Relaxed structures: P42/mnm MgF2(110) on F-43m InAs(110)

4 cells of MgF2(110) on 3 of InAs(110), with [001] along [001]; the film is strained by +0.6% and −0.4% in the plane and +0.0% along its normal. The learned potential PET-MAD placed the film on the substrate, for up to three pairs of terminations. DFT then relaxed up to 6 Å on each side of the interface, with the rest of the substrate held and the rest of the film rigid, and the same atoms of each slab alone.

The interface (33 As, 96 F, 33 In and 48 Mg atoms), relaxed in r2SCAN+rVV10:
210
Lattice="0 6.0877 0 -12.914 0 0 0 0 56" pbc="T T F"
As -10.756 1.722 6.673
As -6.452 1.722 6.673
As -2.147 1.722 6.673
In -12.911 0.433 7.405
In -8.607 0.433 7.405
In -4.302 0.433 7.405
In -10.752 3.034 8.984
In -6.447 3.034 8.984
In -2.143 3.034 8.984
As -12.905 4.554 9.107
As -8.6 4.554 9.107
As -4.296 4.554 9.107
As -10.758 1.553 11.2
As -6.453 1.553 11.2
As -2.148 1.553 11.2
In -12.911 0.021 11.259
In -8.606 0.021 11.259
In -4.301 0.021 11.259
In -10.762 3.044 13.376
In -6.457 3.044 13.376
In -2.152 3.044 13.376
As -8.609 4.566 13.376
As -4.305 4.566 13.376
As 0 4.566 13.376
In -8.609 0 15.528
In -4.305 0 15.528
In 0 0 15.528
As -10.762 1.522 15.528
As -6.457 1.522 15.528
As -2.152 1.522 15.528
In -10.762 3.044 17.68
In -6.457 3.044 17.68
In -2.152 3.044 17.68
As -8.609 4.566 17.68
As -4.305 4.566 17.68
As 0 4.566 17.68
In -8.609 0 19.833
In -4.305 0 19.833
In 0 0 19.833
As -10.762 1.522 19.833
As -6.457 1.522 19.833
As -2.152 1.522 19.833
In -10.762 3.044 21.985
In -6.457 3.044 21.985
In -2.152 3.044 21.985
As -8.609 4.566 21.985
As -4.305 4.566 21.985
As 0 4.566 21.985
In -4.303 0.092 24.022
As -6.524 1.499 24.098
As -2.083 1.5 24.098
As -10.76 1.59 24.247
In -12.845 6.047 24.175
In -8.676 6.048 24.175
As -4.302 4.421 25.974
In -6.505 3.025 26.246
In -2.1 3.024 26.247
As -12.89 4.582 26.407
As -8.628 4.582 26.407
In -10.759 2.999 26.557
In -4.301 0.291 27.575
In -8.446 0.378 28.283
In -0.156 0.378 28.284
As -6.22 1.721 28.483
As -2.383 1.72 28.484
As -10.758 1.598 28.863
F -7.735 5.61 30.438
F -0.865 5.611 30.438
F -7.835 2.532 30.597
F -0.766 2.532 30.596
F -5.544 4.066 31.557
F -3.054 4.066 31.557
Mg -7.555 1.028 31.734
F -5.545 0.984 31.664
F -3.053 0.984 31.667
Mg -1.043 1.028 31.735
Mg -10.756 2.516 31.723
Mg -4.299 2.523 31.741
Mg -7.569 4.064 31.667
Mg -1.029 4.064 31.667
F -11.975 4.092 31.768
F -9.537 4.092 31.771
Mg -4.3 5.565 31.847
F -12.001 0.971 31.903
F -9.512 0.971 31.904
Mg -10.756 5.581 31.936
F -7.448 5.56 33.02
F -1.149 5.56 33.02
F -7.425 2.557 33.066
F -1.172 2.557 33.066
F -10.757 2.545 33.742
F -4.3 2.541 33.705
F -10.757 5.557 33.831
F -4.3 5.558 33.754
F -12.72 1.008 35.013
Mg -10.756 1.02 35.039
F -8.792 1.008 35.011
F -6.243 1.002 35.032
Mg -4.299 1.011 35.046
F -2.356 1.002 35.03
Mg -7.519 2.532 35.02
Mg -1.079 2.532 35.021
F -12.719 4.05 35.027
F -8.793 4.05 35.025
F -2.357 4.055 35.05
Mg -7.525 5.57 35.012
Mg -1.074 5.57 35.012
Mg -10.756 4.036 35.058
Mg -4.299 4.043 35.059
F -6.242 4.055 35.052
F -10.755 2.528 36.318
F -4.298 2.528 36.318
F -10.755 5.572 36.318
F -4.298 5.572 36.318
F -7.529 2.528 37.006
F -1.072 2.528 37.006
F -7.529 5.572 37.006
F -1.072 5.572 37.006
F -12.03 1.011 38.286
F -9.482 1.003 38.282
Mg -7.528 1.006 38.284
F -5.573 1.011 38.286
F -3.025 1.003 38.282
Mg -1.071 1.006 38.284
Mg -10.756 2.529 38.284
Mg -4.299 2.529 38.284
F -9.482 4.047 38.282
Mg -7.528 4.05 38.284
F -3.025 4.047 38.282
Mg -1.071 4.05 38.284
F -12.03 4.055 38.286
F -5.573 4.055 38.286
Mg -10.756 5.573 38.284
Mg -4.299 5.573 38.284
F -7.527 2.528 39.561
F -1.07 2.528 39.561
F -7.527 5.572 39.561
F -1.07 5.572 39.561
F -10.757 2.528 40.249
F -4.301 2.528 40.249
F -10.757 5.572 40.249
F -4.301 5.572 40.249
F -12.71 1.003 41.526
Mg -10.756 1.006 41.527
F -8.801 1.011 41.529
F -6.253 1.003 41.526
Mg -4.299 1.006 41.527
F -2.344 1.011 41.529
Mg -7.527 2.529 41.527
Mg -1.07 2.529 41.527
F -12.71 4.047 41.526
Mg -10.756 4.05 41.527
F -6.253 4.047 41.526
Mg -4.299 4.05 41.527
F -8.801 4.055 41.529
F -2.344 4.055 41.529
Mg -7.527 5.573 41.527
Mg -1.07 5.573 41.527
F -10.755 2.528 42.804
F -4.298 2.528 42.804
F -10.755 5.572 42.804
F -4.298 5.572 42.804
F -7.529 2.528 43.492
F -1.072 2.528 43.492
F -7.529 5.572 43.492
F -1.072 5.572 43.492
Mg -7.527 1.006 44.737
Mg -1.07 1.006 44.737
Mg -7.527 4.05 44.737
Mg -1.07 4.05 44.737
F -12.035 1.006 44.782
F -9.476 1.006 44.784
F -5.578 1.006 44.782
F -3.019 1.006 44.784
Mg -10.755 2.529 44.818
Mg -4.298 2.529 44.818
F -12.035 4.05 44.782
F -9.476 4.05 44.784
F -5.578 4.05 44.782
F -3.019 4.05 44.784
Mg -10.755 5.572 44.818
Mg -4.298 5.572 44.818
F -7.527 2.528 46.031
F -1.07 2.528 46.031
F -7.527 5.571 46.031
F -1.07 5.571 46.031
F -10.759 2.529 46.79
F -4.302 2.529 46.79
F -10.759 5.573 46.79
F -4.302 5.573 46.79
Mg -7.529 2.529 47.937
Mg -1.072 2.529 47.937
Mg -7.529 5.573 47.937
Mg -1.072 5.573 47.937
F -8.749 1.006 48.147
F -2.292 1.006 48.147
F -8.749 4.05 48.147
F -2.292 4.05 48.147
F -12.765 1.007 48.151
Mg -10.757 1.008 48.196
F -6.308 1.007 48.151
Mg -4.3 1.008 48.196
F -12.765 4.05 48.151
Mg -10.757 4.052 48.196
F -6.308 4.05 48.151
Mg -4.3 4.052 48.196
F -10.754 2.529 49.342
F -4.297 2.529 49.342
F -10.754 5.573 49.342
F -4.297 5.573 49.342

The strained slab of P42/mnm MgF2(110) alone (96 F and 48 Mg atoms), relaxed in r2SCAN+rVV10:
144
Lattice="0 6.0877 0 -12.914 0 0 0 0 32" pbc="T T F"
F -7.523 2.502 6.564
F -1.067 2.502 6.564
F -7.523 5.546 6.564
F -1.067 5.546 6.564
Mg -7.525 0.981 7.694
Mg -1.068 0.981 7.693
Mg -7.525 4.024 7.694
Mg -1.068 4.024 7.693
F -11.974 0.98 7.765
F -9.533 0.98 7.761
F -5.517 0.98 7.764
F -3.076 0.98 7.761
F -11.974 4.024 7.765
F -9.533 4.024 7.761
F -5.517 4.024 7.765
F -3.076 4.024 7.761
Mg -10.753 2.502 7.96
Mg -4.296 2.502 7.96
Mg -10.753 5.546 7.96
Mg -4.296 5.546 7.96
F -7.526 2.502 9.117
F -1.069 2.502 9.117
F -7.527 5.546 9.117
F -1.07 5.546 9.117
F -10.753 2.502 9.872
F -4.296 2.502 9.872
F -10.753 5.546 9.872
F -4.296 5.546 9.872
F -12.703 0.98 11.127
F -8.803 0.98 11.127
F -6.247 0.98 11.126
F -2.347 0.98 11.127
Mg -7.525 2.502 11.086
Mg -1.068 2.502 11.086
F -12.704 4.024 11.127
F -8.804 4.024 11.127
F -6.246 4.024 11.127
F -2.346 4.024 11.127
Mg -7.525 5.546 11.086
Mg -1.068 5.546 11.086
Mg -10.753 0.98 11.166
Mg -4.296 0.98 11.165
Mg -10.753 4.024 11.166
Mg -4.296 4.024 11.165
F -10.753 2.502 12.415
F -4.296 2.502 12.415
F -10.753 5.546 12.415
F -4.296 5.546 12.415
F -7.527 2.503 13.102
F -1.07 2.503 13.102
F -7.527 5.546 13.102
F -1.07 5.546 13.102
F -12.028 0.986 14.382
F -9.48 0.978 14.379
Mg -7.525 0.981 14.38
F -5.571 0.986 14.382
F -3.023 0.978 14.379
Mg -1.068 0.981 14.38
Mg -10.753 2.504 14.38
Mg -4.296 2.504 14.38
F -12.028 4.029 14.382
F -9.48 4.022 14.379
Mg -7.525 4.024 14.38
F -5.571 4.029 14.382
F -3.023 4.022 14.379
Mg -1.068 4.024 14.38
Mg -10.753 5.548 14.38
Mg -4.296 5.548 14.38
F -7.525 2.502 15.658
F -1.068 2.502 15.658
F -7.525 5.546 15.658
F -1.068 5.546 15.658
F -10.755 2.503 16.345
F -4.298 2.503 16.345
F -10.755 5.546 16.345
F -4.298 5.546 16.345
F -12.708 0.978 17.622
Mg -10.754 0.981 17.623
F -8.799 0.986 17.625
F -6.251 0.978 17.622
Mg -4.297 0.981 17.623
F -2.342 0.986 17.625
Mg -7.525 2.504 17.623
Mg -1.068 2.504 17.623
F -12.708 4.022 17.622
Mg -10.754 4.024 17.623
F -8.799 4.029 17.625
F -6.251 4.022 17.622
Mg -4.297 4.024 17.623
F -2.342 4.029 17.625
Mg -7.525 5.548 17.623
Mg -1.068 5.548 17.623
F -10.753 2.502 18.901
F -4.296 2.502 18.901
F -10.753 5.546 18.901
F -4.296 5.546 18.901
F -7.527 2.503 19.588
F -1.07 2.503 19.588
F -7.527 5.546 19.588
F -1.07 5.546 19.588
Mg -7.525 0.981 20.834
Mg -1.068 0.981 20.834
Mg -7.525 4.025 20.834
Mg -1.068 4.025 20.834
F -12.033 0.981 20.878
F -9.474 0.981 20.88
F -5.576 0.981 20.878
F -3.017 0.981 20.88
Mg -10.753 2.503 20.915
Mg -4.296 2.503 20.915
F -12.033 4.024 20.878
F -9.474 4.024 20.88
F -5.576 4.024 20.878
F -3.017 4.024 20.88
Mg -10.753 5.547 20.915
Mg -4.296 5.547 20.915
F -7.525 2.502 22.127
F -1.068 2.502 22.127
F -7.525 5.546 22.127
F -1.068 5.546 22.127
F -10.757 2.503 22.886
F -4.3 2.503 22.886
F -10.757 5.547 22.886
F -4.3 5.547 22.886
Mg -7.527 2.503 24.033
Mg -1.07 2.503 24.033
Mg -7.527 5.547 24.033
Mg -1.07 5.547 24.033
F -12.763 0.981 24.247
F -8.747 0.98 24.243
F -6.306 0.981 24.247
F -2.29 0.98 24.243
F -12.763 4.025 24.247
F -8.747 4.024 24.243
F -6.306 4.025 24.247
F -2.29 4.024 24.243
Mg -10.755 0.982 24.292
Mg -4.298 0.982 24.292
Mg -10.755 4.026 24.292
Mg -4.298 4.026 24.292
F -10.752 2.504 25.438
F -4.295 2.504 25.438
F -10.752 5.548 25.438
F -4.295 5.548 25.438
